Relaxed structures from a DFT study of Cr on W's site beside a vacancy of Se in free-standing monolayer 2H-WSe2

They can include metastable forms and reference structures, such as a clean host or a free molecule. Learned potentials proposed many of the starting structures, and made any amorphous part.

A slab (CrSe71W35, charge -1, net moment 3 μB), relaxed in r2SCAN+rVV10:
107
Lattice="19.7951 0 0 -9.8975 17.143 0 0 0 19" pbc="T T F"
Se 3.333 1.916 7.801
Se 16.461 1.916 7.8
Se -1.666 4.783 7.811
Se 1.665 4.783 7.811
Se -8.193 16.147 7.776
Se 8.194 16.149 7.777
Se -4.918 16.179 7.844
Se 4.918 16.18 7.843
Se 6.609 1.914 7.868
Se 9.897 1.912 7.886
Se 13.185 1.914 7.868
Se 4.956 4.773 7.879
Se 8.25 4.77 7.892
Se 11.544 4.77 7.892
Se 14.838 4.773 7.879
Se -3.303 7.623 7.88
Se 0 7.621 7.876
Se 3.303 7.623 7.88
Se 6.6 7.625 7.893
Se 9.897 7.624 7.9
Se 13.194 7.625 7.893
Se -4.944 10.47 7.889
Se -1.648 10.474 7.881
Se 1.647 10.474 7.881
Se 4.944 10.47 7.889
Se 8.246 10.475 7.888
Se 11.549 10.475 7.888
Se -6.577 13.31 7.855
Se -3.288 13.324 7.875
Se 0 13.328 7.88
Se 3.287 13.324 7.875
Se 6.577 13.311 7.855
Se 9.897 13.331 7.864
Se -1.64 16.189 7.873
Se 1.64 16.189 7.872
Se -0.001 1.786 8.012
Cr 9.899 16.88 9.341
W 1.683 2.895 9.431
W 18.111 2.894 9.431
W 3.327 0.028 9.47
W 6.603 0.001 9.527
W 9.897 0 9.544
W 13.191 0.001 9.526
W 16.467 0.029 9.47
W 4.94 2.853 9.52
W 8.245 2.86 9.549
W 11.55 2.86 9.549
W 14.854 2.854 9.52
W -3.28 5.711 9.534
W -0.001 5.684 9.51
W 3.279 5.711 9.534
W -1.652 8.569 9.542
W 1.651 8.569 9.542
W -6.592 11.431 9.547
W -3.293 11.427 9.548
W 0 11.424 9.547
W 3.292 11.427 9.548
W 6.592 11.432 9.547
W 9.897 11.438 9.542
W -8.216 14.293 9.499
W -4.945 14.282 9.525
W -1.647 14.286 9.541
W 1.647 14.287 9.541
W 4.944 14.282 9.525
W 8.216 14.294 9.499
W 6.597 5.72 9.554
W 9.897 5.717 9.561
W 13.197 5.72 9.553
W -4.945 8.568 9.555
W 4.944 8.568 9.555
W 8.245 8.578 9.56
W 11.549 8.578 9.56
Se -8.287 16.272 11.09
Se 8.287 16.274 11.089
Se 3.227 1.91 11.155
Se 6.578 1.903 11.198
Se 9.897 1.904 11.211
Se 13.216 1.903 11.198
Se 16.566 1.91 11.155
Se -1.618 4.705 11.178
Se 1.617 4.705 11.179
Se 4.931 4.751 11.194
Se 8.242 4.761 11.22
Se 11.552 4.761 11.22
Se 14.863 4.751 11.194
Se -3.288 7.603 11.211
Se -0.001 7.587 11.187
Se 3.287 7.603 11.211
Se 6.593 7.621 11.223
Se 9.897 7.625 11.224
Se 13.201 7.621 11.223
Se -4.945 10.48 11.214
Se -1.647 10.469 11.213
Se 1.646 10.469 11.213
Se 4.944 10.48 11.214
Se 8.249 10.495 11.215
Se 11.545 10.495 11.215
Se -3.302 13.34 11.203
Se 0 13.334 11.208
Se 3.302 13.34 11.203
Se -6.601 13.355 11.197
Se 6.601 13.356 11.197
Se 9.897 13.382 11.167
Se -4.966 16.204 11.17
Se -1.656 16.194 11.203
Se 1.655 16.194 11.203
Se 4.966 16.205 11.17

A slab (CrSe71W35, charge -1, net moment 1 μB), relaxed in HSE06:
107
Lattice="19.7233 0 0 -9.8616 17.0809 0 0 0 19" pbc="T T F"
Se -0.001 1.814 7.77
Se 3.26 1.924 7.848
Se 16.462 1.924 7.848
Se -1.652 4.747 7.811
Se 1.652 4.748 7.811
Se -8.193 16.108 7.799
Se 8.192 16.108 7.8
Se 6.568 1.906 7.892
Se 9.861 1.906 7.912
Se 13.154 1.906 7.892
Se 4.932 4.746 7.889
Se 8.217 4.744 7.914
Se 11.506 4.744 7.914
Se 14.79 4.745 7.889
Se -3.291 7.587 7.883
Se 0 7.616 7.853
Se 3.29 7.587 7.883
Se 6.574 7.587 7.904
Se 9.861 7.585 7.912
Se 13.149 7.587 7.904
Se -4.928 10.431 7.893
Se -1.646 10.447 7.883
Se 1.645 10.447 7.883
Se 4.927 10.431 7.894
Se 8.214 10.428 7.895
Se 11.508 10.428 7.895
Se -6.558 13.269 7.866
Se -3.282 13.287 7.887
Se -0.001 13.292 7.891
Se 3.281 13.287 7.887
Se 6.557 13.269 7.866
Se 9.861 13.27 7.859
Se -4.916 16.133 7.862
Se -1.641 16.14 7.896
Se 1.639 16.14 7.896
Se 4.915 16.133 7.863
Cr 9.862 16.992 9.339
W -1.514 2.872 9.429
W 1.512 2.873 9.428
W 3.281 0.015 9.488
W 6.565 0.004 9.546
W 13.157 0.004 9.546
W 16.441 0.014 9.488
W 4.902 2.849 9.535
W 14.82 2.849 9.535
W -3.264 5.676 9.531
W 0 5.688 9.479
W 3.263 5.676 9.531
W -1.642 8.54 9.533
W 1.641 8.54 9.533
W -6.57 11.389 9.549
W -3.286 11.389 9.549
W 0 11.39 9.546
W 3.285 11.389 9.549
W 6.57 11.389 9.549
W 9.861 11.39 9.543
W -8.211 14.235 9.5
W -4.935 14.239 9.534
W 4.934 14.239 9.534
W 8.21 14.234 9.5
W 9.861 0.003 9.563
W 8.205 2.844 9.569
W 11.517 2.844 9.569
W 6.563 5.693 9.565
W 9.861 5.691 9.576
W 13.159 5.692 9.565
W -4.923 8.534 9.556
W 4.923 8.534 9.556
W 8.215 8.539 9.566
W 11.508 8.539 9.566
W -1.645 14.238 9.552
W 1.644 14.238 9.552
Se 3.139 1.917 11.127
Se 16.583 1.916 11.128
Se -8.291 16.215 11.084
Se 8.29 16.215 11.083
Se 6.532 1.896 11.213
Se 9.861 1.898 11.226
Se 13.19 1.896 11.213
Se -1.566 4.684 11.163
Se 1.565 4.684 11.164
Se 4.896 4.732 11.206
Se 8.205 4.742 11.23
Se 11.517 4.742 11.23
Se 14.826 4.732 11.206
Se -3.265 7.568 11.2
Se 0 7.565 11.173
Se 3.264 7.569 11.2
Se 6.563 7.591 11.225
Se 9.861 7.595 11.23
Se 13.16 7.591 11.225
Se -4.927 10.44 11.212
Se -1.642 10.432 11.203
Se 1.641 10.432 11.204
Se 4.926 10.44 11.212
Se 8.218 10.452 11.213
Se 11.505 10.451 11.213
Se -6.589 13.309 11.193
Se -3.298 13.293 11.205
Se -0.001 13.286 11.211
Se 3.296 13.293 11.206
Se 6.588 13.309 11.193
Se 9.862 13.319 11.173
Se -4.967 16.149 11.185
Se -1.656 16.136 11.214
Se 1.655 16.136 11.214
Se 4.966 16.149 11.185

A slab (CrSe71W35, charge -1, net moment 3 μB), relaxed in HSE06:
107
Lattice="19.7233 0 0 -9.8616 17.0809 0 0 0 19" pbc="T T F"
Se 3.324 1.909 7.809
Se 16.398 1.91 7.81
Se -1.664 4.768 7.818
Se 1.663 4.769 7.817
Se -8.145 16.082 7.778
Se -4.892 16.118 7.847
Se 4.891 16.118 7.847
Se 8.146 16.082 7.779
Se 6.588 1.907 7.873
Se 9.861 1.905 7.89
Se 13.135 1.907 7.874
Se 4.94 4.758 7.883
Se 8.221 4.754 7.897
Se 11.502 4.754 7.897
Se 14.783 4.757 7.884
Se -3.292 7.596 7.886
Se 0 7.593 7.882
Se 3.291 7.596 7.886
Se 6.576 7.598 7.898
Se 9.861 7.597 7.905
Se 13.146 7.598 7.898
Se -4.925 10.43 7.894
Se -1.642 10.435 7.887
Se 1.641 10.435 7.887
Se 4.924 10.43 7.894
Se 8.215 10.437 7.894
Se 11.507 10.437 7.894
Se -6.548 13.257 7.86
Se -3.274 13.273 7.88
Se 0 13.278 7.886
Se 3.273 13.274 7.881
Se 6.547 13.258 7.861
Se 9.861 13.284 7.872
Se -1.632 16.129 7.877
Se 1.631 16.129 7.877
Se -0.001 1.777 8.021
Cr 9.862 16.786 9.35
W 1.675 2.889 9.43
W 18.047 2.888 9.431
W 3.33 0.027 9.472
W 6.584 0 9.528
W 9.861 0 9.545
W 13.139 0 9.529
W 16.392 0.027 9.473
W 4.926 2.847 9.52
W 14.797 2.847 9.522
W 8.216 2.85 9.55
W -3.271 5.692 9.537
W 0 5.665 9.513
W 3.271 5.692 9.536
W -1.645 8.536 9.545
W 1.644 8.536 9.545
W -6.566 11.387 9.55
W 0 11.382 9.55
W 6.565 11.387 9.55
W 9.861 11.396 9.545
W -8.179 14.232 9.502
W -4.923 14.228 9.527
W -1.64 14.233 9.543
W 1.639 14.234 9.544
W 4.923 14.229 9.528
W 8.179 14.232 9.503
W 11.506 2.851 9.55
W 6.574 5.7 9.555
W 9.861 5.697 9.562
W 13.148 5.7 9.555
W -4.927 8.537 9.558
W 4.926 8.537 9.557
W 8.216 8.547 9.562
W 11.507 8.547 9.562
W -3.28 11.383 9.55
W 3.28 11.383 9.551
Se -8.236 16.203 11.096
Se 8.237 16.204 11.096
Se 3.222 1.905 11.151
Se 6.557 1.896 11.194
Se 9.861 1.897 11.209
Se 13.165 1.896 11.195
Se 16.5 1.905 11.152
Se -1.615 4.692 11.178
Se 1.614 4.692 11.177
Se 4.916 4.735 11.193
Se 8.213 4.744 11.217
Se 11.51 4.744 11.218
Se 14.807 4.736 11.194
Se -3.277 7.576 11.21
Se 0 7.559 11.187
Se 3.276 7.576 11.21
Se 6.57 7.593 11.221
Se 9.861 7.598 11.222
Se 13.152 7.594 11.221
Se -4.925 10.44 11.214
Se -1.641 10.43 11.212
Se 1.64 10.43 11.212
Se 4.925 10.44 11.214
Se 8.219 10.456 11.213
Se 11.504 10.456 11.213
Se -6.571 13.302 11.197
Se -3.288 13.29 11.202
Se 0 13.284 11.207
Se 3.287 13.29 11.202
Se 6.571 13.302 11.198
Se 9.862 13.333 11.165
Se -4.939 16.144 11.17
Se -1.648 16.134 11.202
Se 1.647 16.134 11.202
Se 4.939 16.144 11.171

A slab (CrSe71W35, charge -1, net moment 1 μB), relaxed in HSE06:
107
Lattice="19.7233 0 0 -9.8616 17.0809 0 0 0 19" pbc="T T F"
Se 0 1.808 7.772
Se 3.261 1.921 7.846
Se 16.463 1.921 7.846
Se -1.652 4.745 7.808
Se 1.652 4.745 7.808
Se -8.193 16.104 7.796
Se 8.192 16.103 7.795
Se 6.569 1.903 7.89
Se 9.862 1.903 7.91
Se 13.154 1.903 7.89
Se 4.933 4.743 7.887
Se 8.217 4.741 7.912
Se 11.506 4.741 7.912
Se 14.79 4.743 7.887
Se -3.291 7.585 7.88
Se 0 7.613 7.851
Se 3.291 7.585 7.88
Se 6.574 7.584 7.902
Se 9.862 7.582 7.91
Se 13.149 7.584 7.902
Se -4.928 10.428 7.891
Se -1.645 10.444 7.881
Se 1.645 10.444 7.88
Se 4.927 10.428 7.891
Se 8.214 10.425 7.893
Se 11.509 10.425 7.893
Se -6.558 13.266 7.864
Se -3.282 13.284 7.885
Se 0 13.289 7.889
Se 3.281 13.284 7.885
Se 6.558 13.265 7.863
Se 9.862 13.267 7.856
Se -4.916 16.13 7.861
Se -1.64 16.137 7.894
Se 1.64 16.137 7.894
Se 4.915 16.13 7.86
Cr 9.861 16.983 9.335
W -1.514 2.872 9.426
W 1.514 2.871 9.426
W 3.281 0.011 9.486
W 6.565 0.001 9.544
W 13.158 0.001 9.544
W 16.442 0.011 9.486
W 4.902 2.847 9.533
W 14.821 2.846 9.532
W -3.264 5.673 9.529
W 0 5.685 9.477
W 3.263 5.673 9.529
W -1.641 8.537 9.531
W 1.641 8.537 9.53
W -6.57 11.386 9.547
W -3.286 11.386 9.547
W 0 11.387 9.544
W 3.285 11.386 9.547
W 6.57 11.386 9.546
W 9.862 11.387 9.541
W -8.211 14.231 9.497
W -4.935 14.237 9.532
W 4.935 14.236 9.532
W 8.211 14.231 9.497
W 9.862 0 9.561
W 8.206 2.841 9.567
W 11.517 2.841 9.567
W 6.564 5.689 9.563
W 9.862 5.688 9.573
W 13.159 5.689 9.563
W -4.923 8.531 9.554
W 4.923 8.531 9.554
W 8.215 8.536 9.564
W 11.508 8.536 9.564
W -1.644 14.236 9.55
W 1.644 14.236 9.55
Se 3.139 1.914 11.125
Se 16.585 1.914 11.124
Se -8.292 16.212 11.081
Se 8.292 16.212 11.081
Se 6.533 1.893 11.211
Se 9.862 1.895 11.224
Se 13.191 1.893 11.211
Se -1.566 4.682 11.162
Se 1.566 4.681 11.161
Se 4.896 4.729 11.204
Se 8.206 4.739 11.228
Se 11.517 4.739 11.228
Se 14.827 4.729 11.204
Se -3.264 7.565 11.198
Se 0 7.562 11.171
Se 3.264 7.565 11.198
Se 6.563 7.588 11.222
Se 9.862 7.592 11.228
Se 13.16 7.588 11.222
Se -4.927 10.437 11.21
Se -1.642 10.429 11.201
Se 1.641 10.429 11.201
Se 4.927 10.437 11.21
Se 8.218 10.448 11.211
Se 11.505 10.448 11.211
Se -6.589 13.306 11.191
Se -3.297 13.29 11.204
Se 0 13.283 11.209
Se 3.297 13.29 11.203
Se 6.589 13.305 11.19
Se 9.861 13.316 11.17
Se -4.967 16.146 11.182
Se -1.656 16.133 11.212
Se 1.656 16.133 11.212
Se 4.967 16.146 11.182

A slab (CrSe71W35, charge -2, net moment 2 μB), relaxed in r2SCAN+rVV10:
107
Lattice="19.7951 0 0 -9.8975 17.143 0 0 0 19" pbc="T T F"
Se -0.002 1.778 7.8
Se 3.288 1.925 7.814
Se 16.503 1.927 7.815
Se -1.654 4.756 7.807
Se 1.653 4.758 7.805
Se -8.212 16.16 7.779
Se -4.93 16.186 7.84
Se 4.93 16.187 7.841
Se 8.215 16.164 7.783
Se 6.595 1.913 7.872
Se 9.897 1.912 7.892
Se 13.199 1.913 7.874
Se 4.95 4.767 7.872
Se 8.247 4.764 7.896
Se 11.547 4.764 7.897
Se 14.844 4.767 7.873
Se -3.299 7.613 7.873
Se -0.001 7.632 7.85
Se 3.298 7.614 7.872
Se 6.597 7.62 7.891
Se 9.897 7.619 7.899
Se 13.197 7.619 7.892
Se -4.944 10.468 7.883
Se -1.649 10.479 7.873
Se 1.649 10.48 7.873
Se 4.944 10.47 7.883
Se 8.245 10.474 7.885
Se 11.55 10.474 7.885
Se -6.579 13.317 7.851
Se -3.29 13.33 7.872
Se 0 13.335 7.877
Se 3.291 13.331 7.873
Se 6.58 13.319 7.853
Se 9.897 13.334 7.855
Se -1.644 16.194 7.876
Se 1.644 16.194 7.876
Cr 9.902 16.995 9.33
W -1.56 2.854 9.416
W 1.555 2.858 9.414
W 3.311 0.027 9.469
W 6.592 -0.001 9.528
W 9.897 0.001 9.546
W 13.203 -0.001 9.529
W 16.481 0.031 9.47
W 4.921 2.858 9.515
W 14.872 2.859 9.518
W -3.274 5.696 9.522
W 0 5.7 9.482
W 3.273 5.696 9.521
W -4.938 8.565 9.549
W -1.646 8.569 9.529
W 1.645 8.569 9.529
W 4.938 8.566 9.548
W -6.59 11.433 9.541
W -3.294 11.429 9.541
W 0 11.428 9.539
W 3.294 11.429 9.541
W 6.591 11.434 9.541
W 9.897 11.441 9.536
W -8.226 14.295 9.493
W -4.947 14.289 9.522
W -1.648 14.288 9.54
W 1.648 14.288 9.54
W 4.948 14.29 9.523
W 8.227 14.298 9.494
W 8.237 2.855 9.552
W 11.556 2.855 9.553
W 6.588 5.714 9.551
W 9.897 5.713 9.562
W 13.205 5.715 9.552
W 8.244 8.575 9.557
W 11.55 8.575 9.557
Se 3.169 1.918 11.125
Se 16.622 1.919 11.129
Se -8.307 16.278 11.078
Se 8.309 16.283 11.078
Se 6.558 1.902 11.197
Se 9.896 1.904 11.213
Se 13.235 1.902 11.198
Se -1.583 4.682 11.156
Se 1.583 4.682 11.156
Se 4.916 4.747 11.193
Se 14.878 4.748 11.195
Se 8.236 4.758 11.218
Se 11.558 4.758 11.219
Se -3.276 7.592 11.197
Se 0 7.586 11.174
Se 3.276 7.591 11.196
Se 6.586 7.619 11.216
Se 9.897 7.624 11.221
Se 13.208 7.619 11.217
Se -4.943 10.477 11.207
Se -1.647 10.468 11.202
Se 1.647 10.468 11.202
Se 4.943 10.478 11.207
Se 8.248 10.495 11.207
Se 11.547 10.496 11.207
Se -3.306 13.341 11.198
Se 0 13.334 11.204
Se 3.305 13.342 11.199
Se -6.606 13.36 11.189
Se 6.607 13.361 11.19
Se 9.898 13.384 11.164
Se -4.982 16.208 11.172
Se -1.661 16.195 11.202
Se 1.66 16.195 11.203
Se 4.982 16.209 11.174

A slab (CrSe71W35, charge -2, net moment 2 μB), relaxed in r2SCAN+rVV10:
107
Lattice="19.7951 0 0 -9.8975 17.143 0 0 0 19" pbc="T T F"
Se -0.002 1.888 7.725
Se -1.66 4.78 7.836
Se 1.66 4.778 7.837
Se 3.264 1.93 7.874
Se 6.585 1.908 7.931
Se 9.898 1.908 7.949
Se 13.21 1.908 7.931
Se 16.53 1.93 7.873
Se 4.947 4.761 7.922
Se 14.848 4.761 7.922
Se -3.303 7.624 7.913
Se 3.302 7.623 7.913
Se 6.596 7.61 7.942
Se 13.199 7.61 7.942
Se 0 7.654 7.882
Se -4.949 10.472 7.931
Se -1.652 10.492 7.917
Se 1.652 10.492 7.918
Se 4.949 10.472 7.932
Se 8.241 10.455 7.938
Se 11.553 10.455 7.938
Se -6.59 13.318 7.894
Se -3.301 13.339 7.926
Se 0 13.345 7.926
Se 3.301 13.339 7.927
Se 6.59 13.319 7.896
Se 9.897 13.283 7.893
Se -8.29 16.167 7.879
Se -4.96 16.192 7.899
Se -1.653 16.199 7.934
Se 1.653 16.199 7.934
Se 4.959 16.192 7.899
Se 8.286 16.166 7.874
Se 8.246 4.755 7.952
Se 11.549 4.755 7.952
Se 9.897 7.606 7.951
Cr -0.003 0.134 9.389
W -1.504 2.887 9.448
W 1.501 2.885 9.449
W 3.271 0.021 9.524
W 16.525 0.021 9.524
W 0 5.72 9.507
W 8.259 14.223 9.55
W 11.538 14.221 9.55
W 9.897 0.001 9.603
W 13.22 -0.002 9.585
W 8.233 2.847 9.609
W 11.562 2.847 9.609
W 4.906 2.858 9.57
W 14.889 2.858 9.57
W -3.276 5.708 9.563
W 3.276 5.707 9.563
W 6.583 5.706 9.604
W 9.897 5.705 9.617
W 13.212 5.706 9.604
W -4.937 8.565 9.595
W -1.647 8.576 9.568
W 1.646 8.576 9.568
W 4.937 8.565 9.596
W 8.242 8.558 9.609
W 11.553 8.559 9.608
W -6.591 11.438 9.591
W -3.299 11.432 9.588
W 0 11.437 9.584
W 3.299 11.432 9.589
W 6.591 11.438 9.592
W 9.897 11.414 9.59
W -4.967 14.292 9.575
W -1.652 14.291 9.591
W 1.651 14.291 9.592
W 4.967 14.292 9.575
W -3.323 17.141 9.585
Se -8.377 16.275 11.087
Se 8.374 16.275 11.093
Se 3.128 1.923 11.163
Se 16.668 1.923 11.163
Se -1.571 4.704 11.189
Se 1.571 4.702 11.19
Se 4.905 4.747 11.245
Se 14.89 4.747 11.244
Se -3.272 7.6 11.241
Se 0 7.597 11.21
Se 3.272 7.599 11.241
Se -1.647 10.473 11.244
Se 1.647 10.473 11.244
Se -3.315 13.345 11.245
Se 3.314 13.345 11.245
Se 9.898 13.328 11.238
Se -5.012 16.212 11.224
Se 5.012 16.212 11.224
Se 6.544 1.899 11.252
Se 9.898 1.9 11.269
Se 13.251 1.9 11.252
Se 8.232 4.751 11.272
Se 11.563 4.752 11.272
Se 6.581 7.611 11.267
Se 9.898 7.614 11.275
Se 13.214 7.611 11.266
Se -4.944 10.478 11.255
Se 4.944 10.477 11.255
Se 8.241 10.475 11.258
Se 11.554 10.476 11.258
Se 0 13.337 11.254
Se -6.612 13.354 11.251
Se 6.613 13.355 11.251
Se -1.669 16.195 11.255
Se 1.669 16.195 11.255

A slab (CrSe71W35, charge -2, net moment 4 μB), relaxed in r2SCAN+rVV10:
107
Lattice="19.7951 0 0 -9.8975 17.143 0 0 0 19" pbc="T T F"
Se 3.328 1.897 7.816
Se 16.41 1.929 7.801
Se -1.663 4.826 7.791
Se 1.65 4.773 7.84
Se -8.143 16.117 7.762
Se 8.216 16.186 7.82
Se 6.605 1.908 7.885
Se 9.887 1.908 7.905
Se 13.16 1.913 7.886
Se 4.943 4.764 7.903
Se 8.239 4.768 7.909
Se 11.531 4.769 7.903
Se 14.829 4.784 7.892
Se -3.306 7.641 7.879
Se 0.005 7.621 7.897
Se 3.3 7.62 7.898
Se 6.592 7.624 7.91
Se 9.888 7.625 7.912
Se 13.188 7.628 7.9
Se -4.936 10.471 7.893
Se -1.638 10.477 7.89
Se 1.654 10.476 7.898
Se 4.947 10.475 7.91
Se 8.243 10.481 7.903
Se 11.548 10.477 7.896
Se -6.554 13.293 7.855
Se -3.272 13.32 7.883
Se 0.01 13.329 7.897
Se 3.295 13.329 7.897
Se 6.587 13.328 7.876
Se 9.898 13.339 7.881
Se -4.901 16.171 7.861
Se -1.633 16.186 7.888
Se 1.643 16.19 7.893
Se 4.92 16.185 7.865
Se -0.056 1.785 8.153
Cr 9.998 16.808 9.362
W 3.337 0.003 9.486
W 13.189 0.002 9.548
W 16.442 0.067 9.496
W 4.935 2.834 9.539
W 1.708 2.873 9.458
W 14.826 2.85 9.535
W 17.973 2.966 9.459
W -3.278 5.738 9.53
W -0.02 5.683 9.526
W -8.182 14.268 9.505
W -4.929 14.266 9.534
W 4.951 14.288 9.547
W 8.223 14.311 9.52
W -3.283 17.139 9.544
W 8.236 2.858 9.567
W 11.533 2.864 9.566
W 3.27 5.711 9.553
W 6.589 5.718 9.57
W 9.888 5.718 9.573
W 13.181 5.726 9.56
W -4.947 8.575 9.559
W -1.655 8.576 9.551
W 1.655 8.574 9.561
W 4.941 8.569 9.573
W 8.239 8.581 9.573
W 11.545 8.582 9.567
W -6.582 11.425 9.553
W -3.285 11.425 9.556
W 0.006 11.425 9.562
W 3.294 11.43 9.567
W 6.596 11.443 9.565
W 9.9 11.44 9.552
W -1.64 14.283 9.556
W 1.651 14.288 9.561
W -0.002 17.139 9.562
Se -8.243 16.217 11.122
Se 8.309 16.317 11.1
Se 3.234 1.883 11.184
Se 6.577 1.896 11.217
Se 9.888 1.903 11.228
Se 13.195 1.909 11.219
Se 16.514 1.908 11.199
Se -1.653 4.74 11.211
Se 1.604 4.694 11.193
Se 4.921 4.743 11.208
Se 8.235 4.761 11.234
Se 11.544 4.766 11.233
Se 14.853 4.767 11.194
Se -3.295 7.616 11.217
Se -0.005 7.592 11.197
Se 3.285 7.602 11.23
Se 6.59 7.621 11.238
Se 9.893 7.629 11.233
Se 13.197 7.626 11.227
Se -4.939 10.477 11.221
Se -1.643 10.47 11.224
Se 1.649 10.473 11.232
Se 4.949 10.485 11.23
Se 8.252 10.499 11.227
Se 11.549 10.495 11.221
Se -6.58 13.335 11.21
Se -3.291 13.332 11.216
Se 0.005 13.332 11.224
Se 3.307 13.344 11.222
Se 6.613 13.37 11.217
Se 9.908 13.384 11.173
Se -4.95 16.187 11.182
Se -1.651 16.187 11.223
Se 1.656 16.195 11.223
Se 4.968 16.209 11.195

A slab (CrSe71W35, charge -2, net moment 2 μB), relaxed in HSE06:
107
Lattice="19.7233 0 0 -9.8616 17.0809 0 0 0 19" pbc="T T F"
Se -0.001 1.777 7.818
Se 3.281 1.92 7.821
Se 16.44 1.92 7.821
Se -1.652 4.748 7.808
Se 1.651 4.749 7.807
Se -8.166 16.093 7.781
Se -4.905 16.126 7.846
Se 4.905 16.126 7.847
Se 8.165 16.094 7.782
Se 6.573 1.906 7.878
Se 9.861 1.905 7.897
Se 13.149 1.906 7.879
Se 8.217 4.748 7.901
Se 11.505 4.748 7.902
Se 4.934 4.752 7.877
Se 14.788 4.752 7.878
Se -3.288 7.588 7.878
Se -0.001 7.609 7.854
Se 3.287 7.589 7.877
Se 6.573 7.593 7.896
Se 9.861 7.591 7.904
Se 13.149 7.593 7.897
Se -4.925 10.43 7.888
Se -1.643 10.443 7.878
Se 1.643 10.443 7.878
Se 4.924 10.43 7.888
Se 8.214 10.436 7.891
Se 11.508 10.435 7.89
Se -6.55 13.264 7.856
Se -3.277 13.281 7.878
Se 0 13.286 7.883
Se 3.276 13.282 7.879
Se 6.55 13.265 7.857
Se 9.861 13.286 7.864
Se -1.637 16.135 7.881
Se 1.636 16.135 7.882
Cr 9.862 16.893 9.338
W -1.559 2.861 9.414
W 1.557 2.862 9.413
W 3.312 0.027 9.471
W 6.572 -0.001 9.531
W 9.861 0.001 9.549
W 13.15 -0.001 9.532
W 16.41 0.029 9.472
W 4.907 2.851 9.517
W 14.815 2.852 9.518
W -3.264 5.679 9.524
W 0 5.685 9.481
W 3.263 5.679 9.523
W -1.64 8.539 9.53
W 1.639 8.539 9.53
W 4.92 8.534 9.55
W -6.565 11.388 9.543
W -3.282 11.387 9.543
W 0 11.387 9.541
W 3.281 11.387 9.544
W 6.564 11.389 9.543
W 9.861 11.397 9.538
W -8.188 14.235 9.496
W -4.927 14.235 9.525
W -1.641 14.236 9.542
W 1.64 14.236 9.543
W 4.926 14.235 9.526
W 8.187 14.236 9.496
W 8.209 2.846 9.554
W 11.513 2.846 9.555
W 6.566 5.696 9.553
W 9.861 5.694 9.564
W 13.156 5.696 9.554
W -4.921 8.534 9.55
W 8.214 8.544 9.558
W 11.508 8.544 9.558
Se 3.163 1.916 11.121
Se 16.559 1.916 11.123
Se -8.259 16.207 11.085
Se 8.259 16.208 11.086
Se 6.536 1.896 11.195
Se 9.861 1.898 11.211
Se 13.185 1.896 11.196
Se -1.577 4.674 11.155
Se 1.576 4.674 11.155
Se 4.9 4.732 11.192
Se 8.206 4.742 11.217
Se 11.515 4.742 11.217
Se 14.822 4.733 11.193
Se -3.265 7.566 11.195
Se -0.001 7.561 11.171
Se 3.264 7.566 11.195
Se 6.563 7.592 11.215
Se 9.861 7.597 11.219
Se 13.159 7.592 11.215
Se -4.924 10.438 11.206
Se -1.641 10.43 11.2
Se 1.64 10.43 11.2
Se 4.923 10.438 11.206
Se 8.218 10.456 11.206
Se 11.504 10.456 11.206
Se -6.578 13.306 11.189
Se -3.292 13.292 11.197
Se -0.001 13.285 11.203
Se 3.291 13.292 11.198
Se 6.577 13.306 11.19
Se 9.861 13.334 11.16
Se -4.957 16.149 11.172
Se -1.654 16.136 11.202
Se 1.652 16.136 11.202
Se 4.957 16.149 11.173
